Relaxed structures from a DFT study of the aqueous cleavage of the Si-O bond of Si(CH3)(OH)2-OH (a cluster model of a low-k organosilicate) by H3PO4; 3 further explicit waters

They can include metastable forms and fragments. Learned potentials proposed many of the starting structures.

The reactants' complex (1 C, 15 H, 10 O, 1 P and 1 Si atoms, singlet), relaxed in B3LYP-D4 in a continuum of water:
28
pbc="F F F"
C 1.167 2.719 2.32
Si 0.893 1.436 1.031
O 1.133 2.091 -0.458
O 1.887 0.159 1.32
O -0.683 0.885 1.017
O -1.936 0.317 -3.66
P -1.218 -0.065 -2.304
O -1.588 -1.571 -2.205
O 0.249 0.22 -2.278
O -1.993 0.747 -1.205
O 1.856 -1.497 -0.862
O -0.487 -2.801 -0.297
O -1.241 -1.539 2.075
H 0.458 3.552 2.196
H 1.024 2.292 3.326
H 2.19 3.123 2.261
H 0.866 1.52 -1.217
H 1.971 -0.505 0.592
H -0.886 0.033 1.483
H -1.829 1.245 -3.933
H 1.387 -0.915 -1.508
H -1.161 -2.094 -1.403
H -1.501 0.835 -0.317
H -0.714 -1.802 2.847
H 2.654 -1.819 -1.307
H -0.775 -2.406 0.558
H 0.443 -2.494 -0.42
H -2.165 -1.666 2.344

The products' complex (1 C, 15 H, 10 O, 1 P and 1 Si atoms, singlet), relaxed in B3LYP-D4 in a continuum of water:
28
pbc="F F F"
C 0.853 -0.094 3.108
Si -0.103 0.013 1.549
O -0.897 1.432 1.413
O -1.108 -1.283 1.428
O -1.062 2.383 -1.145
O 1.45 -1.915 -1.405
P 0.951 -0.442 -1.275
O 2.102 0.375 -1.936
O -0.395 -0.183 -1.871
O 0.975 -0.082 0.258
O 0.203 -3.475 0.235
O -2.684 -1.181 -0.727
O 1.527 2.888 -1.997
H 1.336 -1.08 3.197
H 0.188 0.044 3.975
H 1.633 0.683 3.141
H -1.029 1.838 0.519
H -1.802 -1.26 0.71
H -1.859 2.821 -1.482
H 0.986 -2.581 -0.778
H 1.92 1.384 -1.981
H -1.022 1.499 -1.58
H 0.803 -3.933 0.845
H -1.942 -0.816 -1.265
H -0.283 -2.821 0.788
H -3.357 -0.484 -0.715
H 2.027 3.386 -1.332
H 0.592 2.886 -1.678

An intermediate (1 C, 15 H, 10 O, 1 P and 1 Si atoms, singlet), relaxed in B3LYP-D4 in a continuum of water:
28
pbc="F F F"
C 0.489 -0.214 1.966
Si -0.399 -0.287 0.341
O -1.531 -1.45 0.069
O -2.061 0.678 1.298
O -0.435 1.092 -0.625
O 1.454 -2.418 -2.654
P 1.304 -1.048 -2.11
O 2.644 -0.233 -2.255
O 0.179 -0.254 -2.909
O 0.902 -0.984 -0.614
O -0.751 -3.66 -1.377
O -1.322 2.669 2.915
O 2.136 2.149 -1.234
H 0.783 0.824 2.189
H 1.401 -0.829 1.942
H -0.153 -0.563 2.789
H -1.242 -2.239 -0.455
H -2.625 0.048 1.775
H -1.168 1.709 -0.482
H -1.424 -3.908 -2.03
H 2.569 0.701 -1.871
H -0.2 0.476 -2.362
H 0.022 -3.367 -1.908
H -0.596 2.374 3.488
H -1.997 3.008 3.524
H -1.831 1.401 1.946
H 2.634 2.358 -0.428
H 1.219 1.968 -0.93

An intermediate (1 C, 15 H, 10 O, 1 P and 1 Si atoms, singlet), relaxed in B3LYP-D4 in a continuum of water:
28
pbc="F F F"
C 2.156 -2.065 -0.591
Si 0.925 -0.784 -0.056
O -0.106 -0.08 -1.192
O 1.004 -0.092 1.453
O 2.202 0.685 -0.601
O -2.032 -3.849 0.266
P -1.739 -2.427 -0.003
O -2.801 -1.513 0.738
O -1.859 -2.101 -1.559
O -0.334 -1.946 0.426
O 1.492 3.052 0.207
O -0.854 2.941 1.579
O -2.289 1.049 0.129
H 2.288 -2.797 0.221
H 3.141 -1.667 -0.871
H 1.745 -2.611 -1.455
H 0.295 0.532 -1.828
H 0.403 -0.496 2.097
H 1.935 1.617 -0.293
H -2.983 1.453 -0.415
H -2.69 -0.53 0.572
H -1.333 -1.294 -1.781
H 3.123 0.556 -0.324
H 1.355 3.675 -0.523
H 0.63 3.024 0.7
H -0.694 2.585 2.466
H -1.562 0.816 -0.494
H -1.417 2.267 1.131

An intermediate (1 C, 15 H, 10 O, 1 P and 1 Si atoms, singlet), relaxed in B3LYP-D4 in a continuum of water:
28
pbc="F F F"
C -0.597 2.438 1.395
Si -1.147 0.989 0.347
O -2.762 1.509 -0.039
O -1.72 -0.45 1.014
O -0.634 0.939 -1.289
O 2.776 -0.972 0.061
P 2.018 0.312 0.213
O 2.873 1.205 1.219
O 1.979 1.147 -1.14
O 0.59 0.16 0.701
O 1.158 -2.829 -0.649
O -0.499 -2.824 1.282
O -0.169 -1.549 -2.437
H -1.368 3.217 1.491
H 0.308 2.9 0.967
H -0.33 2.09 2.405
H -2.875 2.466 -0.114
H -2.687 -0.485 1.035
H -1.272 1.352 -1.892
H 1.867 -2.147 -0.358
H 2.478 2.071 1.419
H 1.034 1.209 -1.456
H 0.645 -2.362 -1.407
H 0.486 -2.887 0.137
H -1.189 -3.501 1.201
H -0.968 -1.949 1.197
H -0.326 -0.653 -2.052
H 0.333 -1.396 -3.253
